Relaxed structures from a DFT study of these cases:
- O in place of one Ti atom 1.0 Å below the Si-terminated C49-TiSi2(021) surface; axes a < c < b
- O in place of one Ti atom 1.3 Å below the Si-terminated C49-TiSi2(021) surface; axes a < c < b
- O in place of one Ti atom 4.2 Å below the Si-terminated C49-TiSi2(021) surface; axes a < c < b
- O in place of one Ti atom 4.5 Å below the Si-terminated C49-TiSi2(021) surface; axes a < c < b

They can include metastable forms, forms that only their symmetry keeps from distorting, and reference structures, such as a clean host or a free molecule. Many lattices were held, and may come from another functional. Learned potentials proposed many of the starting structures, and made any amorphous part.

A slab (1 O, 48 Si and 23 Ti atoms), relaxed in rev-vdW-DF2 with the first 24 atoms held:
72
Lattice="9.3262 0 0 -3.2944 8.7249 0 0 0 25.3" pbc="T T F"
Si 5.663 0.383 5.5
Si 7.674 3.291 5.5
Si 0.358 6.2 5.5
Si 3.088 2.163 5.871
Si 5.099 5.072 5.871
Si -2.217 7.98 5.871
Ti 8.273 0.728 6.526
Ti 0.958 3.636 6.526
Ti 2.968 6.545 6.526
Ti 5.544 2.615 6.798
Ti -1.771 5.523 6.798
Ti 0.239 8.431 6.798
Si 1.403 1.179 7.454
Si 3.414 4.087 7.454
Si 5.425 6.996 7.454
Si 6.144 0.051 7.824
Si 8.154 2.959 7.824
Si 0.839 5.868 7.824
Si 4.296 1.328 8.66
Si 6.307 4.237 8.66
Si -1.009 7.145 8.66
Si 9.037 0.2 9.031
Si 1.721 3.109 9.031
Si 3.732 6.017 9.031
Ti 6.913 1.668 9.693
Ti -0.403 4.577 9.701
Ti 1.609 7.485 9.693
Ti 2.177 0.649 10.011
Ti 4.183 3.551 10.011
Ti 6.196 6.462 10.005
Si 0.045 2.119 10.637
Si 2.055 5.026 10.637
Si 4.064 7.937 10.627
Si 4.787 0.989 10.995
Si 6.79 3.896 10.989
Si -0.519 6.813 10.989
Si 2.955 2.256 11.88
Si 4.964 5.163 11.859
Si -2.35 8.074 11.859
Si 7.665 1.147 12.212
Si 0.356 4.053 12.237
Si 2.361 6.965 12.211
Ti -1.766 5.519 12.841
Ti 5.551 2.594 12.859
Ti 0.26 8.432 12.859
Ti 0.8 1.578 13.149
Ti 2.828 4.511 13.149
Ti 4.832 7.406 13.121
Si 7.991 3.058 13.824
Si 0.689 5.986 13.825
Si 6.029 0.13 13.884
Si 3.491 1.885 14.227
Si 5.476 4.81 14.181
Si -1.839 7.72 14.181
Si 8.827 0.255 14.99
Si 1.625 3.175 14.993
Si 3.607 6.193 14.99
Si 6.264 2.056 15.513
Si -1.008 4.995 15.462
Si 1.016 7.956 15.514
Ti 2.105 0.628 15.972
Ti 4.178 3.625 15.972
Ti 6.161 6.487 15.981
Ti -0.505 2.502 16.288
Ti 1.502 5.405 16.288
Si 6.708 3.94 16.985
Si -0.59 6.874 16.986
Si 4.567 1.142 17.114
Si 9.001 0.139 17.344
Si 1.945 2.954 17.297
Si 3.775 6.076 17.343
O 5.072 7.241 17.632

A slab (1 O, 48 Si and 23 Ti atoms), relaxed in rev-vdW-DF2 with the first 24 atoms held:
72
Lattice="9.3262 0 0 -3.2944 8.7249 0 0 0 25.3" pbc="T T F"
Si 5.663 0.383 5.5
Si 7.674 3.291 5.5
Si 0.358 6.2 5.5
Si 3.088 2.163 5.871
Si 5.099 5.072 5.871
Si -2.217 7.98 5.871
Ti 8.273 0.728 6.526
Ti 0.958 3.636 6.526
Ti 2.968 6.545 6.526
Ti 5.544 2.615 6.798
Ti -1.771 5.523 6.798
Ti 0.239 8.431 6.798
Si 1.403 1.179 7.454
Si 3.414 4.087 7.454
Si 5.425 6.996 7.454
Si 6.144 0.051 7.824
Si 8.154 2.959 7.824
Si 0.839 5.868 7.824
Si 4.296 1.328 8.66
Si 6.307 4.237 8.66
Si -1.009 7.145 8.66
Si 9.037 0.2 9.031
Si 1.721 3.109 9.031
Si 3.732 6.017 9.031
Ti 6.915 1.672 9.696
Ti -0.401 4.576 9.703
Ti 1.605 7.482 9.696
Ti 2.173 0.641 10.016
Ti 4.189 3.557 10.016
Ti 6.19 6.466 10.014
Si 0.044 2.109 10.628
Si 2.063 5.03 10.628
Si 4.06 7.939 10.632
Si 4.791 0.986 10.996
Si 6.785 3.914 10.99
Si -0.538 6.812 10.99
Si 2.945 2.262 11.847
Si 4.96 5.174 11.885
Si -2.361 8.074 11.884
Si 7.668 1.147 12.214
Si 0.365 4.046 12.194
Si 2.363 6.963 12.214
Ti 5.559 2.618 12.852
Ti -1.788 5.534 12.856
Ti 0.242 8.416 12.852
Ti 4.822 7.412 13.134
Ti 0.803 1.584 13.166
Ti 2.823 4.505 13.166
Si 8.044 3.095 13.774
Si 0.672 5.923 13.774
Si 6.024 0.134 13.868
Si 3.466 1.902 14.153
Si 5.46 4.837 14.247
Si -1.87 7.725 14.246
Si 1.635 3.168 14.992
Si 8.869 0.262 15.071
Si 3.615 6.151 15.071
Si 6.392 2.227 15.347
Si 0.9 7.774 15.347
Si -1.081 5.045 15.5
Ti 2.252 0.679 16.002
Ti 4.181 3.469 16.002
Ti 6.031 6.576 16.056
Ti -0.514 2.566 16.274
Ti 1.439 5.391 16.274
Si 4.943 0.88 16.664
Si 6.644 4.007 17.024
Si -0.675 6.91 17.024
Si 1.858 3.014 17.318
Si 8.13 0.273 17.351
Si 3.342 6.84 17.35
O 2.993 8.677 17.455

A slab (1 O, 48 Si and 23 Ti atoms), relaxed in rev-vdW-DF2 with the first 24 atoms held:
72
Lattice="9.3262 0 0 -3.2944 8.7249 0 0 0 25.3" pbc="T T F"
Si 5.663 0.383 5.5
Si 7.674 3.291 5.5
Si 0.358 6.2 5.5
Si 3.088 2.163 5.871
Si 5.099 5.072 5.871
Si -2.217 7.98 5.871
Ti 8.273 0.728 6.526
Ti 0.958 3.636 6.526
Ti 2.968 6.545 6.526
Ti 5.544 2.615 6.798
Ti -1.771 5.523 6.798
Ti 0.239 8.431 6.798
Si 1.403 1.179 7.454
Si 3.414 4.087 7.454
Si 5.425 6.996 7.454
Si 6.144 0.051 7.824
Si 8.154 2.959 7.824
Si 0.839 5.868 7.824
Si 4.296 1.328 8.66
Si 6.307 4.237 8.66
Si -1.009 7.145 8.66
Si 9.037 0.2 9.031
Si 1.721 3.109 9.031
Si 3.732 6.017 9.031
Ti 6.916 1.671 9.695
Ti -0.404 4.575 9.707
Ti 1.607 7.482 9.693
Ti 2.178 0.644 10.006
Ti 4.185 3.554 10.011
Ti 6.195 6.463 10.006
Si 0.047 2.115 10.638
Si 2.056 5.025 10.636
Si 4.061 7.941 10.624
Si 4.789 0.987 10.996
Si 6.784 3.905 10.994
Si -0.529 6.81 10.992
Si 2.937 2.266 11.848
Si 4.954 5.175 11.861
Si -2.354 8.084 11.853
Si 7.67 1.147 12.219
Si 0.358 4.05 12.227
Si 2.36 6.964 12.204
Ti 5.55 2.6 12.859
Ti -1.777 5.521 12.865
Ti 0.253 8.43 12.854
Ti 4.845 7.421 13.106
Ti 0.802 1.572 13.165
Ti 2.818 4.51 13.166
Si 8.016 3.061 13.822
Si 0.678 5.961 13.816
Si 6.032 0.115 13.864
Si 3.428 1.934 14.164
Si 5.441 4.836 14.193
Si -1.871 7.74 14.182
Si 1.581 3.182 15.007
Si 3.62 6.259 14.994
Si 8.892 0.179 15.154
Si 6.281 2.141 15.382
Si 0.982 7.894 15.409
Si -1.035 5 15.514
Ti 2.162 0.648 15.963
Ti 4.143 3.617 15.983
Ti 6.147 6.475 15.987
Ti -0.587 2.461 16.305
Ti 1.507 5.422 16.286
Si 4.543 1.194 16.894
Si 6.647 3.965 17.001
Si -0.619 6.907 16.992
Si 1.821 2.982 17.327
Si 3.721 6.55 17.293
Si 7.266 0.481 17.47
O 5.668 0.678 18.042

A slab (1 O, 48 Si and 23 Ti atoms), relaxed in rev-vdW-DF2 with the first 24 atoms held:
72
Lattice="9.3262 0 0 -3.2944 8.7249 0 0 0 25.3" pbc="T T F"
Si 5.663 0.383 5.5
Si 7.674 3.291 5.5
Si 0.358 6.2 5.5
Si 3.088 2.163 5.871
Si 5.099 5.072 5.871
Si -2.217 7.98 5.871
Ti 8.273 0.728 6.526
Ti 0.958 3.636 6.526
Ti 2.968 6.545 6.526
Ti 5.544 2.615 6.798
Ti -1.771 5.523 6.798
Ti 0.239 8.431 6.798
Si 1.403 1.179 7.454
Si 3.414 4.087 7.454
Si 5.425 6.996 7.454
Si 6.144 0.051 7.824
Si 8.154 2.959 7.824
Si 0.839 5.868 7.824
Si 4.296 1.328 8.66
Si 6.307 4.237 8.66
Si -1.009 7.145 8.66
Si 9.037 0.2 9.031
Si 1.721 3.109 9.031
Si 3.732 6.017 9.031
Ti 6.914 1.667 9.695
Ti -0.404 4.577 9.698
Ti 1.61 7.485 9.696
Ti 2.172 0.641 10.003
Ti 4.189 3.558 10.003
Ti 6.197 6.462 10.022
Si 0.053 2.112 10.629
Si 2.064 5.021 10.629
Si 4.074 7.93 10.634
Si 4.782 0.992 10.994
Si 6.786 3.903 10.984
Si -0.527 6.814 10.985
Si 2.949 2.259 11.855
Si 4.994 5.139 11.933
Si -2.316 8.054 11.934
Si 7.677 1.157 12.214
Si 0.354 4.053 12.211
Si 2.356 6.951 12.214
Ti 5.536 2.631 12.845
Ti -1.764 5.517 12.838
Ti 0.221 8.433 12.845
Ti 0.809 1.607 13.13
Ti 2.803 4.491 13.131
Ti 4.83 7.407 13.148
Si 5.988 0.159 13.762
Si 8.009 3.073 13.807
Si 0.681 5.963 13.808
Si 3.455 1.91 14.193
Si 5.631 4.874 14.356
Si -1.843 7.55 14.357
Si 8.979 0.246 14.982
Si 1.596 3.194 14.995
Si 3.667 6.056 14.982
Si 6.278 2.08 15.405
Si 0.999 7.933 15.406
Si -1.104 5.062 15.518
Ti 2.125 0.66 16.002
Ti 4.153 3.596 16.002
Ti 3.468 8.348 16.228
Ti -0.559 2.491 16.269
Ti 1.493 5.458 16.269
Si 4.673 1.067 16.978
Si 6.62 3.845 17.006
Si -0.531 6.99 17.006
Si 1.813 3.044 17.313
Si 9.148 0.082 17.369
Si 3.88 5.954 17.367
O 4.823 7.411 17.635

A slab (1 O, 48 Si and 23 Ti atoms), relaxed in rev-vdW-DF2 with the first 24 atoms held:
72
Lattice="9.3262 0 0 -3.2944 8.7249 0 0 0 25.3" pbc="T T F"
Si 5.663 0.383 5.5
Si 7.674 3.291 5.5
Si 0.358 6.2 5.5
Si 3.088 2.163 5.871
Si 5.099 5.072 5.871
Si -2.217 7.98 5.871
Ti 8.273 0.728 6.526
Ti 0.958 3.636 6.526
Ti 2.968 6.545 6.526
Ti 5.544 2.615 6.798
Ti -1.771 5.523 6.798
Ti 0.239 8.431 6.798
Si 1.403 1.179 7.454
Si 3.414 4.087 7.454
Si 5.425 6.996 7.454
Si 6.144 0.051 7.824
Si 8.154 2.959 7.824
Si 0.839 5.868 7.824
Si 4.296 1.328 8.66
Si 6.307 4.237 8.66
Si -1.009 7.145 8.66
Si 9.037 0.2 9.031
Si 1.721 3.109 9.031
Si 3.732 6.017 9.031
Ti 6.907 1.665 9.701
Ti -0.402 4.576 9.707
Ti 1.609 7.491 9.701
Ti 2.172 0.652 10.006
Ti 4.178 3.554 10.005
Ti 6.196 6.463 10.005
Si 0.042 2.109 10.634
Si 2.063 5.033 10.634
Si 4.073 7.93 10.626
Si 4.77 1.001 11.002
Si 6.78 3.892 10.982
Si -0.519 6.824 10.983
Si 2.937 2.268 11.87
Si 4.975 5.152 11.883
Si -2.335 8.067 11.884
Si 7.654 1.136 12.215
Si 0.36 4.049 12.211
Si 2.368 6.979 12.216
Ti -1.77 5.522 12.794
Ti 5.525 2.635 12.865
Ti 0.214 8.441 12.865
Ti 4.838 7.401 13.137
Ti 0.788 1.576 13.156
Ti 2.825 4.522 13.156
Si 5.972 0.17 13.843
Si 7.965 3.048 13.778
Si 0.688 6.013 13.779
Si 3.46 1.906 14.202
Si 5.528 4.921 14.281
Si -1.922 7.629 14.283
Si 8.886 0.27 15.015
Si 1.592 3.197 14.987
Si 3.611 6.135 15.015
Si -0.944 4.95 15.257
Si 6.27 2.092 15.486
Si 0.985 7.937 15.484
Ti 2.1 0.715 16.025
Ti 4.093 3.6 16.025
Ti -0.565 2.576 16.203
Ti 1.41 5.434 16.205
Ti 3.477 8.343 16.332
Si 6.362 4.554 16.732
Si -1.278 6.979 16.735
Si 4.658 1.077 17.034
Si 9.147 0.201 17.337
Si 1.763 3.078 17.324
Si 3.769 5.915 17.337
O 6.861 6.004 17.495

A slab (1 O, 48 Si and 23 Ti atoms), relaxed in rev-vdW-DF2 with the first 24 atoms held:
72
Lattice="9.3262 0 0 -3.2944 8.7249 0 0 0 25.3" pbc="T T F"
Si 5.663 0.383 5.5
Si 7.674 3.291 5.5
Si 0.358 6.2 5.5
Si 3.088 2.163 5.871
Si 5.099 5.072 5.871
Si -2.217 7.98 5.871
Ti 8.273 0.728 6.526
Ti 0.958 3.636 6.526
Ti 2.968 6.545 6.526
Ti 5.544 2.615 6.798
Ti -1.771 5.523 6.798
Ti 0.239 8.431 6.798
Si 1.403 1.179 7.454
Si 3.414 4.087 7.454
Si 5.425 6.996 7.454
Si 6.144 0.051 7.824
Si 8.154 2.959 7.824
Si 0.839 5.868 7.824
Si 4.296 1.328 8.66
Si 6.307 4.237 8.66
Si -1.009 7.145 8.66
Si 9.037 0.2 9.031
Si 1.721 3.109 9.031
Si 3.732 6.017 9.031
Ti 6.913 1.665 9.692
Ti -0.404 4.578 9.7
Ti 1.608 7.488 9.695
Ti 2.175 0.643 10.004
Ti 4.187 3.558 10.003
Ti 6.197 6.46 10.017
Si 0.052 2.113 10.631
Si 2.061 5.027 10.628
Si 4.07 7.924 10.632
Si 4.782 0.993 10.994
Si 6.785 3.895 10.98
Si -0.521 6.819 10.986
Si 2.948 2.268 11.85
Si 4.994 5.13 11.936
Si -2.322 8.056 11.92
Si 7.673 1.144 12.214
Si 0.354 4.064 12.216
Si 2.35 6.955 12.22
Ti 5.55 2.622 12.846
Ti -1.766 5.507 12.818
Ti 0.227 8.444 12.853
Ti 0.811 1.598 13.129
Ti 2.793 4.507 13.138
Ti 4.83 7.398 13.123
Si 5.997 0.138 13.79
Si 8.018 3.05 13.785
Si 0.663 5.99 13.837
Si 3.483 1.927 14.172
Si -1.833 7.564 14.333
Si 5.64 4.855 14.357
Si 8.975 0.209 15.008
Si 1.611 3.196 14.99
Si 3.698 6.049 15
Si 6.313 2.051 15.428
Si -1.164 5.05 15.441
Si 0.996 7.938 15.46
Ti 2.153 0.722 15.96
Ti 4.136 3.575 16.013
Ti -0.535 2.506 16.255
Ti 1.457 5.449 16.29
Ti 3.516 8.287 16.278
Si -0.698 6.898 16.94
Si 4.729 1.074 17.009
Si 6.61 3.868 16.989
Si 1.806 3.055 17.315
Si 3.917 5.929 17.312
Si 9.206 0.039 17.367
O -1.805 8.076 17.6

A slab (1 O, 48 Si and 23 Ti atoms), relaxed in rev-vdW-DF2 with the first 24 atoms held:
72
Lattice="9.3262 0 0 -3.2944 8.7249 0 0 0 25.3" pbc="T T F"
Si 5.663 0.383 5.5
Si 7.674 3.291 5.5
Si 0.358 6.2 5.5
Si 3.088 2.163 5.871
Si 5.099 5.072 5.871
Si -2.217 7.98 5.871
Ti 8.273 0.728 6.526
Ti 0.958 3.636 6.526
Ti 2.968 6.545 6.526
Ti 5.544 2.615 6.798
Ti -1.771 5.523 6.798
Ti 0.239 8.431 6.798
Si 1.403 1.179 7.454
Si 3.414 4.087 7.454
Si 5.425 6.996 7.454
Si 6.144 0.051 7.824
Si 8.154 2.959 7.824
Si 0.839 5.868 7.824
Si 4.296 1.328 8.66
Si 6.307 4.237 8.66
Si -1.009 7.145 8.66
Si 9.037 0.2 9.031
Si 1.721 3.109 9.031
Si 3.732 6.017 9.031
Ti 6.922 1.665 9.695
Ti -0.415 4.585 9.704
Ti 1.615 7.478 9.695
Ti 2.175 0.639 10.027
Ti 4.191 3.556 10.027
Ti 6.191 6.466 10
Si 0.062 2.128 10.621
Si 2.052 5.007 10.621
Si 4.096 7.914 10.712
Si 4.777 0.996 10.977
Si 6.74 3.927 10.986
Si -0.566 6.849 10.986
Si 2.959 2.253 11.877
Si 4.963 5.319 11.936
Si -2.497 8.019 11.936
Si 7.712 1.177 12.173
Si 0.359 4.05 12.221
Si 2.35 6.911 12.173
Ti -1.738 5.5 12.83
Ti 5.577 2.589 12.862
Ti 0.275 8.409 12.862
Ti 0.815 1.559 13.153
Ti 2.85 4.503 13.153
Si 5.937 0.194 13.669
Si 8.015 3.064 13.812
Si 0.692 5.961 13.812
Si 3.504 1.876 14.21
Si 5.565 4.803 14.232
Si -1.801 7.639 14.231
O 3.961 8.008 14.481
Si 8.921 0.108 14.908
Si 3.776 6.157 14.909
Si 1.66 3.15 15.006
Si 6.301 2.077 15.487
Si -0.962 4.963 15.48
Si 1.009 7.913 15.486
Ti 2.192 0.662 16.029
Ti 4.176 3.531 16.029
Ti 6.237 6.434 16.134
Ti -0.504 2.43 16.214
Ti 1.569 5.429 16.214
Ti 3.47 8.346 16.523
Si 4.659 1.077 17.009
Si 6.76 3.899 17.02
Si -0.533 6.84 17.02
Si 9.181 0.093 17.25
Si 1.848 3.021 17.326
Si 3.882 5.919 17.25

A slab (1 O, 48 Si and 23 Ti atoms), relaxed in rev-vdW-DF2 with the first 24 atoms held:
72
Lattice="9.3262 0 0 -3.2944 8.7249 0 0 0 25.3" pbc="T T F"
Si 5.663 0.383 5.5
Si 7.674 3.291 5.5
Si 0.358 6.2 5.5
Si 3.088 2.163 5.871
Si 5.099 5.072 5.871
Si -2.217 7.98 5.871
Ti 8.273 0.728 6.526
Ti 0.958 3.636 6.526
Ti 2.968 6.545 6.526
Ti 5.544 2.615 6.798
Ti -1.771 5.523 6.798
Ti 0.239 8.431 6.798
Si 1.403 1.179 7.454
Si 3.414 4.087 7.454
Si 5.425 6.996 7.454
Si 6.144 0.051 7.824
Si 8.154 2.959 7.824
Si 0.839 5.868 7.824
Si 4.296 1.328 8.66
Si 6.307 4.237 8.66
Si -1.009 7.145 8.66
Si 9.037 0.2 9.031
Si 1.721 3.109 9.031
Si 3.732 6.017 9.031
Ti 6.926 1.643 9.72
Ti -0.411 4.579 9.699
Ti 1.617 7.484 9.692
Ti 4.194 3.568 10.007
Ti 6.205 6.474 9.997
Ti 2.145 0.632 10.064
Si 0.049 2.133 10.642
Si 2.059 5.035 10.63
Si 4.071 7.886 10.609
Si 4.762 0.997 10.986
Si 6.729 3.92 10.987
Si -0.504 6.812 10.981
Si 2.975 2.297 11.868
Si 4.951 5.337 11.883
Si -2.424 7.963 11.999
Si 7.611 1.161 12.194
Si 0.365 4.104 12.219
Si 2.41 7.01 12.247
Ti -1.77 5.524 12.822
Ti 5.558 2.596 12.859
Ti 0.209 8.443 12.854
O 8.799 0.034 13.02
Ti 0.869 1.706 13.148
Ti 2.839 4.545 13.129
Si 7.997 3.072 13.801
Si 0.694 6 13.811
Si 5.953 0.14 13.867
Si 3.488 1.934 14.209
Si 5.455 4.86 14.177
Si -1.626 7.531 14.369
Si 8.937 0.114 14.925
Si 3.656 6.268 14.868
Si 1.641 3.243 14.997
Si 6.265 2.148 15.478
Si -1.01 5.001 15.481
Si 0.968 7.969 15.535
Ti 2.079 0.723 15.96
Ti 4.118 3.649 16.013
Ti 6.124 6.493 16.046
Ti -0.524 2.459 16.201
Ti 1.495 5.474 16.27
Ti 3.489 8.401 16.309
Si 4.666 1.131 17.04
Si 6.706 3.992 17.018
Si -0.661 6.905 17.032
Si 3.81 5.971 17.234
Si 9.166 0.152 17.316
Si 1.819 3.055 17.312

A slab (1 O, 48 Si and 23 Ti atoms), relaxed in rev-vdW-DF2 with the first 24 atoms held:
72
Lattice="9.3262 0 0 -3.2944 8.7249 0 0 0 25.3" pbc="T T F"
Si 5.663 0.383 5.5
Si 7.674 3.291 5.5
Si 0.358 6.2 5.5
Si 3.088 2.163 5.871
Si 5.099 5.072 5.871
Si -2.217 7.98 5.871
Ti 8.273 0.728 6.526
Ti 0.958 3.636 6.526
Ti 2.968 6.545 6.526
Ti 5.544 2.615 6.798
Ti -1.771 5.523 6.798
Ti 0.239 8.431 6.798
Si 1.403 1.179 7.454
Si 3.414 4.087 7.454
Si 5.425 6.996 7.454
Si 6.144 0.051 7.824
Si 8.154 2.959 7.824
Si 0.839 5.868 7.824
Si 4.296 1.328 8.66
Si 6.307 4.237 8.66
Si -1.009 7.145 8.66
Si 9.037 0.2 9.031
Si 1.721 3.109 9.031
Si 3.732 6.017 9.031
Ti 1.611 7.483 9.65
Ti 6.888 1.688 9.685
Ti -0.429 4.593 9.685
Ti 2.175 0.645 10.001
Ti 4.174 3.553 10.01
Ti 6.193 6.474 10.01
Si 2.019 5.003 10.603
Si 4.076 7.977 10.603
Si 0.024 2.132 10.652
Si 4.74 0.926 11.016
Si 6.778 3.911 10.995
Si -0.475 6.872 11.016
Si 2.969 2.205 11.917
Si 4.947 5.177 11.857
Si -2.298 8.076 11.917
Si 2.412 6.929 12.074
Si 7.605 1.137 12.232
Si 0.338 4.117 12.232
Ti 5.505 2.612 12.868
Ti -1.783 5.561 12.868
Ti 0.786 1.606 13.15
Ti 2.802 4.521 13.107
Ti 4.803 7.414 13.107
O 1.275 7.716 13.218
Si 7.982 3.078 13.805
Si 5.833 0.158 13.916
Si 0.629 6.12 13.916
Si 3.471 1.762 14.231
Si 5.431 4.842 14.195
Si -1.706 7.764 14.231
Si 8.912 0.248 14.991
Si 1.632 3.208 14.991
Si 3.557 6.137 14.967
Si 6.252 2.156 15.471
Si -1.092 5.023 15.47
Ti 4.1 3.636 16.008
Ti 6.089 6.513 16.008
Ti 2.019 0.754 16.062
Si 0.833 8.02 16.085
Ti -0.557 2.534 16.284
Ti 1.416 5.474 16.305
Ti 3.421 8.374 16.305
Si 6.664 3.99 17.045
Si 4.74 1.339 17.2
Si -0.862 6.725 17.201
Si 9.097 0.138 17.319
Si 1.8 3.074 17.319
Si 3.801 5.969 17.29

A slab (1 O, 48 Si and 23 Ti atoms), relaxed in rev-vdW-DF2 with the first 24 atoms held:
72
Lattice="9.3262 0 0 -3.2944 8.7249 0 0 0 25.3" pbc="T T F"
Si 5.663 0.383 5.5
Si 7.674 3.291 5.5
Si 0.358 6.2 5.5
Si 3.088 2.163 5.871
Si 5.099 5.072 5.871
Si -2.217 7.98 5.871
Ti 8.273 0.728 6.526
Ti 0.958 3.636 6.526
Ti 2.968 6.545 6.526
Ti 5.544 2.615 6.798
Ti -1.771 5.523 6.798
Ti 0.239 8.431 6.798
Si 1.403 1.179 7.454
Si 3.414 4.087 7.454
Si 5.425 6.996 7.454
Si 6.144 0.051 7.824
Si 8.154 2.959 7.824
Si 0.839 5.868 7.824
Si 4.296 1.328 8.66
Si 6.307 4.237 8.66
Si -1.009 7.145 8.66
Si 9.037 0.2 9.031
Si 1.721 3.109 9.031
Si 3.732 6.017 9.031
Ti 6.882 1.68 9.686
Ti -0.433 4.595 9.682
Ti 1.608 7.483 9.668
Ti 2.179 0.646 10.007
Ti 4.167 3.557 9.996
Ti 6.187 6.477 10
Si 0.042 2.124 10.615
Si 2.037 5.031 10.604
Si 4.067 7.95 10.603
Si 6.744 3.91 10.974
Si 4.735 0.894 11.068
Si -0.466 6.863 11.055
Si 4.905 5.195 11.832
Si 2.966 2.227 11.906
Si -2.303 8.081 11.914
Si 2.328 7.039 12.146
Si 7.662 1.181 12.196
Si 0.315 4.06 12.165
Ti 5.495 2.641 12.836
Ti -1.837 5.516 12.799
Ti 0.793 1.622 13.146
Ti 2.762 4.588 13.114
Ti 4.788 7.431 13.096
Si 6.012 0.253 13.755
Si 7.977 3.102 13.781
Si 0.6 5.977 13.773
O 0.215 7.727 14.06
Si 3.424 1.885 14.244
Si 5.443 4.862 14.179
Si -1.639 7.857 14.171
Si 8.91 0.286 14.958
Si 1.6 3.261 14.998
Si 3.585 6.158 14.96
Si 6.243 2.212 15.441
Si -1.055 5.082 15.413
Si 0.873 8.027 15.739
Ti 6.141 6.59 15.928
Ti 4.092 3.71 15.999
Ti 1.983 0.851 16.167
Ti -0.584 2.58 16.245
Ti 3.393 8.414 16.196
Ti 1.434 5.494 16.301
Si 4.648 1.271 17.013
Si 6.659 4.073 16.985
Si -0.737 6.846 17.085
Si 9.023 0.183 17.285
Si 1.766 3.163 17.334
Si 3.833 6.049 17.273
